Relaxed structures: Pm-3m NiAl(111) on Pm-3m PdCu3(110)

5 cells of NiAl(111) on 4 of PdCu3(110), with [1-21] along [001]; the film is strained by +4.7% and +2.6% in the plane and −1.0% along its normal. The learned potential PET-MAD placed the film on the substrate, for up to three pairs of terminations. DFT then relaxed up to 6 Å on each side of the interface, with the rest of the substrate held and the rest of the film rigid, and the same atoms of each slab alone.

The interface (35 Al, 60 Cu, 35 Ni and 20 Pd atoms), relaxed in r2SCAN+rVV10:
150
Lattice="-7.3305 0 0 -3.6652 -10.3669 0 0 0 36" pbc="T T F"
Cu -9.165 -9.016 6.514
Cu -5.5 -9.016 6.514
Cu -9.165 -6.537 6.514
Cu -5.5 -6.537 6.514
Cu -5.5 -3.833 6.514
Cu -1.835 -3.833 6.514
Cu -5.5 -1.353 6.514
Cu -1.835 -1.353 6.514
Cu -7.332 -7.775 7.634
Cu -3.666 -7.775 7.634
Pd -7.332 -5.184 7.617
Pd -3.666 -5.184 7.617
Cu -7.332 -2.592 7.634
Cu -3.666 -2.592 7.634
Pd -3.666 -0.001 7.617
Pd -0.001 -0.001 7.617
Cu -9.163 -9.075 8.973
Cu -5.498 -9.075 8.973
Cu -9.163 -6.475 8.975
Cu -5.498 -6.475 8.975
Cu -5.498 -3.891 8.973
Cu -1.832 -3.891 8.973
Cu -5.498 -1.292 8.975
Cu -1.833 -1.292 8.975
Pd -7.33 -7.776 10.245
Pd -3.665 -7.776 10.245
Cu -7.33 -5.184 10.233
Cu -3.665 -5.184 10.233
Pd -7.33 -2.592 10.245
Pd -3.665 -2.592 10.245
Cu -3.665 0 10.233
Cu 0 0 10.233
Cu -9.163 -9.071 11.515
Cu -5.498 -9.071 11.515
Cu -9.163 -6.479 11.515
Cu -5.498 -6.479 11.515
Cu -5.498 -3.888 11.515
Cu -1.833 -3.888 11.515
Cu -5.498 -1.296 11.515
Cu -1.833 -1.296 11.515
Cu -7.33 -7.775 12.81
Cu -3.665 -7.775 12.81
Pd -7.331 -5.183 12.81
Pd -3.665 -5.183 12.81
Cu -7.33 -2.592 12.81
Cu -3.665 -2.592 12.81
Pd -3.665 0 12.81
Pd 0 0 12.81
Cu -9.156 -9.075 14.079
Cu -5.503 -9.066 14.108
Cu -9.163 -6.477 14.086
Cu -5.498 -6.491 14.096
Cu -5.48 -3.88 14.079
Cu -1.847 -3.9 14.124
Cu -5.516 -1.287 14.13
Cu -1.813 -1.304 14.075
Cu -7.302 -5.183 15.349
Pd -7.362 -7.775 15.422
Pd -3.631 -7.787 15.364
Cu -3.68 -5.184 15.44
Pd -7.334 -2.627 15.395
Pd -3.654 -2.561 15.379
Cu -3.643 -0.007 15.364
Cu -0.027 -0.004 15.426
Cu -9.146 -9.185 16.613
Cu -5.477 -6.552 16.642
Cu -9.144 -6.37 16.634
Cu -5.431 -3.833 16.616
Cu -1.797 -1.33 16.616
Cu -5.519 -9.012 16.701
Cu -1.871 -3.935 16.764
Cu -5.562 -1.288 16.767
Cu -3.338 -7.782 17.85
Pd -7.152 -5.134 17.884
Cu -3.626 -2.64 17.93
Pd -3.584 -0.082 17.922
Cu -7.38 -2.567 17.976
Pd -3.877 -10.282 18.147
Cu -7.663 -7.768 18.152
Pd -3.974 -5.291 18.264
Al -5.384 -7.572 19.135
Al -9.121 -9.606 19.232
Al -9.088 -5.666 19.209
Al -5.508 -3.558 19.24
Al -1.847 -1.421 19.246
Ni -2.966 -3.505 20.137
Ni -6.619 -1.464 20.13
Ni -6.574 -9.563 20.165
Ni -2.977 -7.61 20.194
Ni -6.587 -5.668 20.242
Al -7.877 -3.523 20.718
Al -4.21 -1.379 20.688
Al -4.199 -9.718 20.762
Al -7.889 -7.634 20.846
Al -4.2 -5.551 20.843
Ni -9.135 -9.725 21.647
Ni -5.426 -7.647 21.634
Ni -5.471 -3.443 21.648
Ni -1.825 -1.449 21.641
Ni -9.102 -5.543 21.652
Al -6.686 -9.708 22.492
Al -3.017 -7.628 22.518
Al -6.681 -5.551 22.529
Al -3.029 -3.486 22.49
Al -6.702 -1.404 22.483
Ni -7.922 -3.479 23.245
Ni -4.254 -1.408 23.232
Ni -4.266 -9.697 23.258
Ni -7.924 -7.632 23.298
Ni -4.269 -5.552 23.286
Al -9.141 -9.703 24.101
Al -5.472 -7.627 24.101
Al -9.141 -5.544 24.104
Al -5.477 -3.465 24.104
Al -1.813 -1.403 24.099
Ni -6.692 -9.689 24.898
Ni -3.027 -7.616 24.898
Ni -6.692 -5.543 24.898
Ni -3.027 -3.469 24.898
Ni -6.692 -1.396 24.898
Al -4.267 -9.69 25.757
Al -7.932 -7.617 25.757
Al -4.267 -5.543 25.757
Al -7.932 -3.47 25.757
Al -4.267 -1.397 25.757
Ni -9.167 -9.692 26.531
Ni -5.502 -7.618 26.531
Ni -9.167 -5.545 26.531
Ni -5.502 -3.472 26.531
Ni -1.837 -1.398 26.531
Al -6.732 -9.69 27.299
Al -3.066 -7.617 27.299
Al -6.732 -5.543 27.299
Al -3.066 -3.47 27.299
Al -6.732 -1.397 27.299
Ni -4.304 -9.69 28.241
Ni -7.969 -7.616 28.241
Ni -4.304 -5.543 28.241
Ni -7.969 -3.47 28.241
Ni -4.304 -1.396 28.241
Al -9.198 -9.689 29.037
Al -5.532 -7.615 29.037
Al -9.198 -5.542 29.037
Al -5.532 -3.469 29.037
Al -1.867 -1.395 29.037
Ni -6.768 -9.689 29.525
Ni -3.103 -7.616 29.525
Ni -6.768 -5.542 29.525
Ni -3.103 -3.469 29.525
Ni -6.768 -1.396 29.525

The strained slab of Pm-3m NiAl(111) alone (35 Al and 35 Ni atoms), relaxed in r2SCAN+rVV10:
70
Lattice="-7.3305 0 0 -3.6652 -10.3669 0 0 0 24" pbc="T T F"
Al -9.09 -9.723 6.904
Al -5.425 -7.649 6.904
Al -9.091 -5.576 6.904
Al -5.426 -3.503 6.904
Al -1.76 -1.43 6.904
Ni -6.638 -9.726 7.69
Ni -2.973 -7.653 7.69
Ni -6.639 -5.58 7.69
Ni -2.974 -3.506 7.69
Ni -6.639 -1.433 7.69
Al -4.206 -9.723 8.316
Al -7.871 -7.649 8.316
Al -4.206 -5.576 8.317
Al -7.871 -3.502 8.316
Al -4.206 -1.429 8.316
Ni -9.107 -9.724 9.276
Ni -5.441 -7.651 9.276
Ni -9.106 -5.577 9.276
Ni -5.441 -3.504 9.276
Ni -1.776 -1.431 9.276
Al -6.683 -9.72 10.062
Al -3.018 -7.646 10.062
Al -6.683 -5.573 10.062
Al -3.018 -3.5 10.062
Al -6.683 -1.427 10.062
Ni -4.266 -9.72 10.841
Ni -7.931 -7.646 10.841
Ni -4.266 -5.574 10.841
Ni -7.931 -3.5 10.841
Ni -4.266 -1.426 10.841
Al -9.155 -9.718 11.689
Al -5.49 -7.645 11.689
Al -9.156 -5.571 11.689
Al -5.49 -3.498 11.689
Al -1.825 -1.425 11.689
Ni -6.715 -9.714 12.472
Ni -3.05 -7.641 12.472
Ni -6.715 -5.568 12.472
Ni -3.05 -3.494 12.472
Ni -6.715 -1.421 12.472
Al -4.29 -9.715 13.331
Al -7.955 -7.642 13.331
Al -4.29 -5.568 13.331
Al -7.955 -3.495 13.331
Al -4.29 -1.422 13.331
Ni -9.19 -9.717 14.105
Ni -5.525 -7.643 14.105
Ni -9.19 -5.57 14.105
Ni -5.525 -3.497 14.105
Ni -1.86 -1.423 14.105
Al -6.755 -9.715 14.873
Al -3.089 -7.642 14.873
Al -6.755 -5.569 14.873
Al -3.089 -3.495 14.873
Al -6.755 -1.422 14.873
Ni -4.327 -9.715 15.815
Ni -7.992 -7.641 15.815
Ni -4.327 -5.568 15.815
Ni -7.992 -3.495 15.815
Ni -4.327 -1.421 15.815
Al -9.221 -9.714 16.61
Al -5.555 -7.64 16.61
Al -9.221 -5.567 16.61
Al -5.555 -3.494 16.61
Al -1.89 -1.42 16.61
Ni -6.792 -9.714 17.099
Ni -3.126 -7.641 17.099
Ni -6.792 -5.567 17.099
Ni -3.126 -3.494 17.099
Ni -6.791 -1.421 17.099

The interface (35 Al, 60 Cu, 35 Ni and 20 Pd atoms), relaxed in r2SCAN+rVV10:
150
Lattice="-7.3305 0 0 -3.6652 -10.3669 0 0 0 38.4" pbc="T T F"
Cu -9.165 -9.016 7.693
Cu -5.5 -9.016 7.693
Cu -9.165 -6.537 7.693
Cu -5.5 -6.537 7.693
Cu -5.5 -3.833 7.693
Cu -1.835 -3.833 7.693
Cu -5.5 -1.353 7.693
Cu -1.835 -1.353 7.693
Cu -7.332 -7.775 8.813
Cu -3.666 -7.775 8.813
Pd -7.332 -5.184 8.796
Pd -3.666 -5.184 8.796
Cu -7.332 -2.592 8.813
Cu -3.666 -2.592 8.813
Pd -3.666 -0.001 8.796
Pd -0.001 -0.001 8.796
Cu -9.163 -9.075 10.152
Cu -5.498 -9.075 10.152
Cu -9.163 -6.475 10.153
Cu -5.498 -6.475 10.153
Cu -5.498 -3.891 10.152
Cu -1.832 -3.891 10.152
Cu -5.498 -1.292 10.153
Cu -1.833 -1.292 10.153
Pd -7.33 -7.776 11.424
Pd -3.665 -7.776 11.424
Cu -7.33 -5.184 11.412
Cu -3.665 -5.184 11.412
Pd -7.33 -2.592 11.424
Pd -3.665 -2.592 11.424
Cu -3.665 0 11.412
Cu 0 0 11.412
Cu -9.163 -9.071 12.693
Cu -5.498 -9.071 12.693
Cu -9.163 -6.479 12.693
Cu -5.498 -6.479 12.693
Cu -5.498 -3.888 12.693
Cu -1.833 -3.888 12.693
Cu -5.498 -1.296 12.693
Cu -1.833 -1.296 12.693
Cu -7.33 -7.775 13.989
Cu -3.665 -7.775 13.989
Pd -7.331 -5.183 13.989
Pd -3.665 -5.183 13.989
Cu -7.33 -2.592 13.989
Cu -3.665 -2.592 13.989
Pd -3.665 0 13.989
Pd 0 0 13.989
Cu -9.146 -9.069 15.25
Cu -5.513 -9.077 15.303
Cu -9.169 -6.467 15.29
Cu -5.491 -6.494 15.254
Cu -5.498 -3.879 15.27
Cu -1.83 -3.89 15.272
Cu -5.51 -1.303 15.297
Cu -1.821 -1.293 15.256
Pd -3.64 -7.802 16.534
Cu -7.312 -5.181 16.5
Pd -3.639 -2.581 16.52
Cu -7.313 -0.007 16.541
Pd -7.352 -7.748 16.587
Cu -3.662 -5.182 16.615
Pd -7.36 -2.607 16.618
Cu -3.69 0 16.586
Cu -9.14 -9.076 17.808
Cu -5.41 -6.548 17.775
Cu -5.454 -3.818 17.821
Cu -1.804 -1.211 17.801
Cu -5.585 -9.064 17.923
Cu -1.816 -3.989 17.867
Cu -5.551 -1.366 17.936
Cu -9.219 -6.444 17.963
Cu -3.646 -7.823 19.049
Pd -7.109 -5.269 18.981
Cu -3.427 -2.548 18.965
Pd -3.651 -10.291 19.084
Cu -7.426 -7.76 19.174
Pd -3.786 -0.061 19.201
Pd -3.86 -5.127 19.314
Cu -7.557 -2.658 19.314
Ni -5.301 -2.918 20.34
Ni -9.161 -8.942 20.407
Ni -5.431 -6.967 20.384
Ni -1.774 -1.012 20.428
Ni -8.957 -4.778 20.453
Al -6.449 -9.103 21.023
Al -2.833 -6.841 21.056
Al -6.418 -0.874 21.063
Al -6.444 -4.871 21.196
Al -2.896 -2.942 21.204
Ni -4.039 -9.045 21.772
Ni -7.727 -7.013 21.797
Ni -7.721 -2.845 21.898
Ni -4.03 -0.81 21.876
Ni -4.072 -4.93 21.987
Al -8.924 -9.07 22.706
Al -5.273 -7.016 22.718
Al -5.275 -2.842 22.735
Al -1.583 -0.768 22.724
Al -8.914 -4.928 22.763
Ni -6.478 -9.086 23.496
Ni -2.814 -6.993 23.515
Ni -6.481 -0.772 23.502
Ni -6.481 -4.929 23.565
Ni -2.819 -2.85 23.581
Al -4.047 -9.066 24.292
Al -7.713 -7.01 24.305
Al -7.707 -2.84 24.342
Al -4.051 -0.768 24.325
Al -4.047 -4.93 24.368
Ni -8.961 -9.067 25.128
Ni -5.291 -7.014 25.14
Ni -1.617 -0.77 25.139
Ni -8.935 -4.928 25.155
Ni -5.279 -2.841 25.159
Al -6.504 -9.064 25.947
Al -2.839 -6.99 25.947
Al -6.504 -4.917 25.947
Al -2.839 -2.844 25.947
Al -6.504 -0.77 25.947
Ni -4.072 -9.066 26.794
Ni -7.737 -6.992 26.794
Ni -4.072 -4.919 26.794
Ni -7.737 -2.846 26.794
Ni -4.072 -0.772 26.794
Al -8.97 -9.064 27.589
Al -5.305 -6.99 27.589
Al -8.97 -4.917 27.589
Al -5.305 -2.844 27.589
Al -1.639 -0.77 27.589
Ni -6.545 -9.065 28.351
Ni -2.88 -6.992 28.351
Ni -6.545 -4.919 28.351
Ni -2.88 -2.845 28.351
Ni -6.545 -0.772 28.351
Al -4.1 -9.063 29.32
Al -7.765 -6.99 29.32
Al -4.1 -4.916 29.32
Al -7.765 -2.843 29.32
Al -4.1 -0.769 29.32
Ni -8.989 -9.062 29.979
Ni -5.324 -6.988 29.979
Ni -8.989 -4.915 29.979
Ni -5.324 -2.842 29.979
Ni -1.659 -0.768 29.979
Al -6.545 -9.062 30.735
Al -2.88 -6.988 30.735
Al -6.545 -4.915 30.735
Al -2.88 -2.841 30.735
Al -6.545 -0.768 30.735

The strained slab of Pm-3m NiAl(111) alone (35 Al and 35 Ni atoms), relaxed in r2SCAN+rVV10:
70
Lattice="-7.3305 0 0 -3.6652 -10.3669 0 0 0 24" pbc="T T F"
Ni -8.878 -9.089 6.92
Ni -5.213 -7.016 6.92
Ni -8.878 -4.942 6.92
Ni -5.213 -2.869 6.919
Ni -1.548 -0.795 6.92
Al -6.46 -9.088 7.39
Al -2.795 -7.014 7.39
Al -6.46 -4.941 7.391
Al -2.795 -2.867 7.391
Al -6.46 -0.794 7.39
Ni -4.025 -9.088 8.185
Ni -7.69 -7.014 8.185
Ni -4.025 -4.941 8.185
Ni -7.69 -2.868 8.185
Ni -4.025 -0.794 8.185
Al -8.941 -9.083 9.139
Al -5.276 -7.01 9.139
Al -8.941 -4.936 9.139
Al -5.276 -2.863 9.139
Al -1.611 -0.79 9.139
Ni -6.51 -9.083 9.885
Ni -2.845 -7.01 9.885
Ni -6.51 -4.936 9.885
Ni -2.845 -2.863 9.885
Ni -6.51 -0.79 9.885
Al -4.067 -9.081 10.685
Al -7.732 -7.007 10.685
Al -4.067 -4.934 10.685
Al -7.732 -2.861 10.685
Al -4.067 -0.787 10.685
Ni -8.973 -9.085 11.525
Ni -5.308 -7.012 11.525
Ni -8.973 -4.939 11.525
Ni -5.307 -2.865 11.525
Ni -1.642 -0.792 11.525
Al -6.532 -9.079 12.309
Al -2.866 -7.005 12.309
Al -6.532 -4.932 12.309
Al -2.866 -2.859 12.309
Al -6.532 -0.785 12.309
Ni -4.099 -9.081 13.156
Ni -7.765 -7.008 13.156
Ni -4.099 -4.934 13.156
Ni -7.765 -2.861 13.156
Ni -4.099 -0.787 13.156
Al -8.997 -9.079 13.951
Al -5.332 -7.006 13.951
Al -8.997 -4.932 13.951
Al -5.332 -2.859 13.951
Al -1.667 -0.786 13.951
Ni -6.573 -9.081 14.713
Ni -2.907 -7.007 14.713
Ni -6.573 -4.934 14.713
Ni -2.907 -2.861 14.713
Ni -6.573 -0.787 14.713
Al -4.127 -9.078 15.682
Al -7.792 -7.005 15.682
Al -4.127 -4.931 15.682
Al -7.792 -2.858 15.682
Al -4.127 -0.785 15.682
Ni -9.016 -9.077 16.341
Ni -5.351 -7.004 16.341
Ni -9.016 -4.93 16.341
Ni -5.351 -2.857 16.341
Ni -1.686 -0.783 16.341
Al -6.572 -9.077 17.098
Al -2.907 -7.003 17.098
Al -6.572 -4.93 17.098
Al -2.907 -2.857 17.098
Al -6.572 -0.783 17.098

The interface (35 Al, 60 Cu, 35 Ni and 20 Pd atoms), relaxed in r2SCAN+rVV10:
150
Lattice="-7.3305 0 0 -3.6652 -10.3669 0 0 0 36" pbc="T T F"
Pd -7.331 -7.777 6.518
Pd -3.666 -7.777 6.518
Pd -7.331 -2.594 6.518
Pd -3.666 -2.594 6.518
Cu -7.33 -5.186 6.592
Cu -3.665 -5.186 6.592
Cu -7.33 -0.003 6.592
Cu -3.665 -0.003 6.592
Cu -9.164 -9.067 7.765
Cu -5.499 -9.067 7.765
Cu -9.163 -6.483 7.762
Cu -5.497 -6.483 7.762
Cu -5.499 -3.883 7.765
Cu -1.833 -3.883 7.765
Cu -5.497 -1.3 7.762
Cu -1.832 -1.3 7.762
Cu -7.333 -7.775 9.065
Cu -3.667 -7.775 9.065
Pd -7.33 -5.184 9.086
Pd -3.665 -5.184 9.086
Cu -7.333 -2.592 9.065
Cu -3.667 -2.592 9.065
Pd -3.665 0 9.086
Pd 0 0 9.086
Cu -9.163 -9.068 10.36
Cu -5.498 -9.068 10.36
Cu -9.164 -6.48 10.361
Cu -5.498 -6.48 10.361
Cu -5.498 -3.885 10.36
Cu -1.833 -3.885 10.36
Cu -5.498 -1.297 10.361
Cu -1.833 -1.297 10.361
Pd -7.33 -7.775 11.631
Pd -3.665 -7.775 11.631
Cu -7.331 -5.183 11.631
Cu -3.665 -5.183 11.631
Pd -7.33 -2.592 11.631
Pd -3.665 -2.592 11.631
Cu -3.665 0 11.631
Cu 0 0 11.631
Cu -9.163 -9.071 12.927
Cu -5.498 -9.071 12.927
Cu -9.163 -6.479 12.927
Cu -5.498 -6.479 12.927
Cu -5.498 -3.888 12.927
Cu -1.833 -3.888 12.927
Cu -5.498 -1.296 12.927
Cu -1.833 -1.296 12.927
Pd -3.664 -10.352 14.197
Cu -7.345 -7.78 14.25
Cu -3.652 -7.767 14.181
Pd -7.314 -5.182 14.182
Pd -3.682 -5.182 14.246
Cu -7.344 -2.584 14.249
Cu -3.649 -2.596 14.178
Pd -3.663 -0.011 14.196
Cu -5.496 -9.027 15.448
Cu -5.495 -1.335 15.447
Cu -9.146 -9.089 15.514
Cu -9.121 -6.469 15.468
Cu -5.538 -6.507 15.51
Cu -5.539 -3.856 15.508
Cu -1.794 -3.894 15.469
Cu -1.814 -1.274 15.516
Cu -7.274 -10.343 16.735
Pd -3.612 -7.722 16.728
Cu -7.314 -5.178 16.724
Pd -3.614 -2.638 16.725
Cu -7.274 -0.021 16.737
Cu -3.733 -5.182 16.857
Pd -7.391 -7.838 16.963
Pd -7.388 -2.527 16.963
Cu -5.292 -9.12 17.879
Cu -5.294 -1.242 17.882
Cu -9.15 -6.367 17.976
Cu -1.826 -3.983 17.978
Cu -5.559 -3.902 18.049
Cu -5.571 -6.46 18.051
Cu -9.452 -9.16 18.279
Cu -2.112 -1.198 18.268
Al -7.233 -9.393 19.206
Al -3.653 -7.345 19.244
Al -7.318 -5.166 19.244
Al -3.657 -2.985 19.245
Al -7.235 -0.941 19.209
Ni -8.471 -7.343 20.074
Ni -4.8 -5.178 20.078
Ni -1.14 -3.007 20.078
Ni -4.811 -9.382 20.188
Ni -4.81 -0.955 20.189
Al -6.057 -7.242 20.743
Al -2.376 -5.166 20.677
Al -6.055 -3.09 20.741
Al -9.726 -9.313 20.858
Al -2.393 -1.023 20.853
Ni -7.279 -9.293 21.636
Ni -3.642 -7.204 21.623
Ni -7.328 -5.164 21.632
Ni -3.645 -3.127 21.621
Ni -7.284 -1.039 21.637
Al -4.849 -9.306 22.507
Al -8.527 -7.228 22.454
Al -4.875 -5.162 22.456
Al -1.198 -3.094 22.455
Al -4.85 -1.017 22.508
Ni -6.1 -7.236 23.24
Ni -2.421 -5.159 23.214
Ni -6.096 -3.083 23.241
Ni -9.75 -9.294 23.285
Ni -2.417 -1.014 23.284
Al -7.306 -9.296 24.089
Al -3.645 -7.217 24.081
Al -7.313 -5.153 24.078
Al -3.643 -3.088 24.08
Al -7.303 -1.011 24.088
Ni -4.857 -9.295 24.881
Ni -8.523 -7.222 24.881
Ni -4.857 -5.149 24.881
Ni -1.192 -3.075 24.881
Ni -4.857 -1.002 24.881
Al -9.763 -9.296 25.74
Al -6.098 -7.223 25.74
Al -2.432 -5.149 25.74
Al -6.098 -3.076 25.74
Al -2.432 -1.003 25.74
Ni -7.333 -9.298 26.514
Ni -3.667 -7.224 26.514
Ni -7.333 -5.151 26.514
Ni -3.667 -3.078 26.514
Ni -7.333 -1.004 26.514
Al -4.897 -9.296 27.282
Al -8.562 -7.223 27.282
Al -4.897 -5.15 27.282
Al -1.232 -3.076 27.282
Al -4.897 -1.003 27.282
Ni -9.799 -9.296 28.224
Ni -6.134 -7.222 28.224
Ni -2.469 -5.149 28.224
Ni -6.134 -3.076 28.224
Ni -2.469 -1.002 28.224
Al -7.363 -9.295 29.02
Al -3.698 -7.221 29.02
Al -7.363 -5.148 29.02
Al -3.698 -3.075 29.02
Al -7.363 -1.001 29.02
Ni -4.934 -9.295 29.508
Ni -8.599 -7.222 29.508
Ni -4.934 -5.148 29.508
Ni -1.268 -3.075 29.508
Ni -4.934 -1.002 29.508
